Relaxed structures: Y2PdAs2

Films of Y2PdAs2 with (11-20) faces were cut to different thicknesses. Each has the bulk's composition, and bare surfaces. Indices refer to the conventional cell of the ordered crystal (P63mc). The in-plane lattice was held at the bulk's, and all atoms relaxed.

Y2PdAs2 (P63mc), relaxed in PBEsol:
{"group": "P6_3mc", "cell": {"a": 4.246, "c": 13.553}, "sites": [["As", "2a", 0, 0, 0.1084], ["As", "2b", "1/3", "2/3", 0.3514], ["Pd", "2a", 0, 0, 0.3846], ["Y", "2b", "1/3", "2/3", 0.0005], ["Y", "2b", "1/3", "2/3", 0.731]]}

The (11-20) surface of Y2PdAs2 (P63mc), 4.2 Å film, relaxed in PBEsol:
20
Lattice="13.5533 0 0 0 7.3548 0 0 0 15.1231" pbc="T T F"
As 8.603 0.805 6.386
Pd 8.607 3.484 6.39
As 5.214 3.678 6.423
As 11.99 3.677 6.423
Pd 1.83 3.871 6.39
As 1.826 6.55 6.386
Y 0.08 1.44 6.949
Y 3.573 1.44 6.946
Y 6.856 5.915 6.949
Y 10.35 5.915 6.946
Y 6.856 2.238 8.174
Y 10.35 2.238 8.177
Y 0.08 5.117 8.174
Y 3.573 5.117 8.177
As 5.214 0.001 8.701
Pd 1.83 0.193 8.733
As 1.826 2.873 8.737
As 8.603 4.482 8.737
Pd 8.607 7.162 8.733
As 11.99 7.354 8.701

The (11-20) surface of Y2PdAs2 (P63mc), 6.4 Å film, relaxed in PBEsol:
30
Lattice="13.5533 0 0 0 7.3548 0 0 0 17.2463" pbc="T T F"
As 8.528 0.886 6.274
As 1.751 6.468 6.274
As 4.991 3.694 6.477
As 11.768 3.661 6.477
Y 0.038 1.54 6.586
Pd 8.945 3.444 6.592
Pd 2.168 3.911 6.592
Y 6.815 5.814 6.586
Y 3.639 1.241 6.808
Y 10.416 6.114 6.808
Pd 8.299 0.016 8.623
As 12.248 0.022 8.623
Y 10.409 2.225 8.623
As 1.8 2.526 8.623
Y 6.747 2.562 8.623
As 8.576 4.829 8.623
Y 13.524 4.793 8.623
Y 3.632 5.13 8.623
Pd 1.523 7.339 8.623
As 5.471 7.333 8.623
Y 3.639 1.241 10.438
Y 10.416 6.114 10.438
Y 0.038 1.54 10.661
Pd 8.945 3.444 10.654
Pd 2.168 3.911 10.654
Y 6.815 5.814 10.661
As 4.991 3.694 10.769
As 11.768 3.661 10.769
As 8.528 0.886 10.973
As 1.751 6.468 10.973

The (11-20) surface of Y2PdAs2 (P63mc), 8.5 Å film, relaxed in PBEsol:
40
Lattice="13.5533 0 0 0 7.3548 0 0 0 19.3694" pbc="T T F"
As 8.75 0.85 6.342
As 1.973 6.505 6.342
Pd 8.072 3.328 6.537
As 5.443 3.654 6.467
As 12.22 3.701 6.467
Pd 1.295 4.027 6.537
Y 3.667 1.474 6.677
Y 10.443 5.881 6.677
Y 0.025 1.232 6.859
Y 6.802 6.123 6.859
Y 10.397 2.447 8.232
Y 3.62 4.908 8.232
As 1.812 2.581 8.535
As 8.588 4.774 8.535
As 5.032 0.042 8.691
Pd 2.162 0.088 8.731
Y 6.793 2.315 8.746
Y 0.016 5.04 8.746
Pd 8.939 7.267 8.731
As 11.809 7.313 8.691
Y 0.016 1.362 10.623
Pd 8.939 3.59 10.639
Pd 2.162 3.765 10.639
Y 6.793 5.993 10.623
As 11.809 3.635 10.678
As 5.032 3.719 10.678
As 8.588 1.097 10.835
As 1.812 6.258 10.835
Y 3.62 1.231 11.137
Y 10.397 6.124 11.137
Y 6.802 2.445 12.51
Y 0.025 4.909 12.51
Y 10.443 2.203 12.693
Y 3.667 5.152 12.693
Pd 1.295 0.349 12.832
Pd 8.072 7.005 12.832
As 12.22 0.023 12.902
As 5.443 7.331 12.902
As 1.973 2.827 13.028
As 8.75 4.528 13.028
